Relaxed crystal structures

MgPd6In5 (Cmmm), relaxed in r2SCAN:
{"group": "Cmmm", "cell": {"a": 4.596, "b": 13.789, "c": 6.506}, "sites": [["Mg", "2a", 0, 0, 0], ["Pd", "4l", 0, 0.5, 0.2522], ["Pd", "8n", 0, 0.1668, 0.2482], ["In", "2d", 0, 0, 0.5], ["In", "4i", 0, 0.3369, 0], ["In", "4j", 0, 0.3333, 0.5]]}

Mg2Pd6B (Fm-3m), relaxed in r2SCAN:
{"group": "Fm-3m", "cell": {"a": 8.056}, "sites": [["Mg", "8c", 0.25, 0.25, 0.25], ["Pd", "24e", 0.2562, 0, 0], ["B", "4a", 0, 0, 0]]}

Mg2Pd6Si (Fm-3m), relaxed in r2SCAN:
{"group": "Fm-3m", "cell": {"a": 8.329}, "sites": [["Mg", "8c", 0.25, 0.25, 0.25], ["Pd", "24e", 0.2676, 0, 0], ["Si", "4a", 0, 0, 0]]}

Mg2Pd6Be (Fm-3m), relaxed in r2SCAN:
{"group": "Fm-3m", "cell": {"a": 8.131}, "sites": [["Mg", "8c", 0.25, 0.25, 0.25], ["Pd", "24e", 0.2611, 0, 0], ["Be", "4a", 0, 0, 0]]}

Pd8Be (Fm-3m), relaxed in r2SCAN:
{"group": "Fm-3m", "cell": {"a": 8.058}, "sites": [["Pd", "8c", 0.25, 0.25, 0.25], ["Pd", "24e", 0.2606, 0, 0], ["Be", "4a", 0, 0, 0]]}

MgPd3B (Pm-3m), relaxed in r2SCAN:
{"group": "Pm-3m", "cell": {"a": 4.156}, "sites": [["Mg", "1a", 0, 0, 0], ["Pd", "3c", 0, 0.5, 0.5], ["B", "1b", 0.5, 0.5, 0.5]]}

Mg4Pd12B (Im-3m), relaxed in r2SCAN:
{"group": "Im-3m", "cell": {"a": 7.963}, "sites": [["Mg", "8c", 0.25, 0.25, 0.25], ["Pd", "12e", 0.2592, 0, 0], ["Pd", "12d", 0.25, 0, 0.5], ["B", "2a", 0, 0, 0]]}

Mg2Pd6B (P-3m1), relaxed in r2SCAN:
{"group": "P-3m1", "cell": {"a": 5.685, "c": 4.688}, "sites": [["Mg", "2d", "1/3", "2/3", 0.7709], ["Pd", "6i", 0.17, 0.83, 0.2587], ["B", "1a", 0, 0, 0]]}

MgPd2Cu (P4/mmm), relaxed in r2SCAN:
{"group": "P4/mmm", "cell": {"a": 4.242, "c": 3.153}, "sites": [["Mg", "1a", 0, 0, 0], ["Cu", "1c", 0.5, 0.5, 0], ["Pd", "2e", 0, 0.5, 0.5]]}

Mg2Pd6B (P-62m), relaxed in r2SCAN:
{"group": "P-62m", "cell": {"a": 7.127, "c": 2.897}, "sites": [["Mg", "2c", "1/3", "2/3", 0], ["Pd", "3f", 0.2315, 0, 0], ["Pd", "3g", 0.6037, 0, 0.5], ["B", "1b", 0, 0, 0.5]]}

Mg2Pd6B (P63mc), relaxed in r2SCAN:
{"group": "P6_3mc", "cell": {"a": 5.688, "c": 9.357}, "sites": [["Mg", "2a", 0, 0, 0.376], ["Mg", "2b", "1/3", "2/3", 0.6362], ["Pd", "6c", 0.5038, 0.4962, 0.3888], ["Pd", "6c", 0.1632, 0.8368, 0.1308], ["B", "2b", "1/3", "2/3", 0.2618]]}
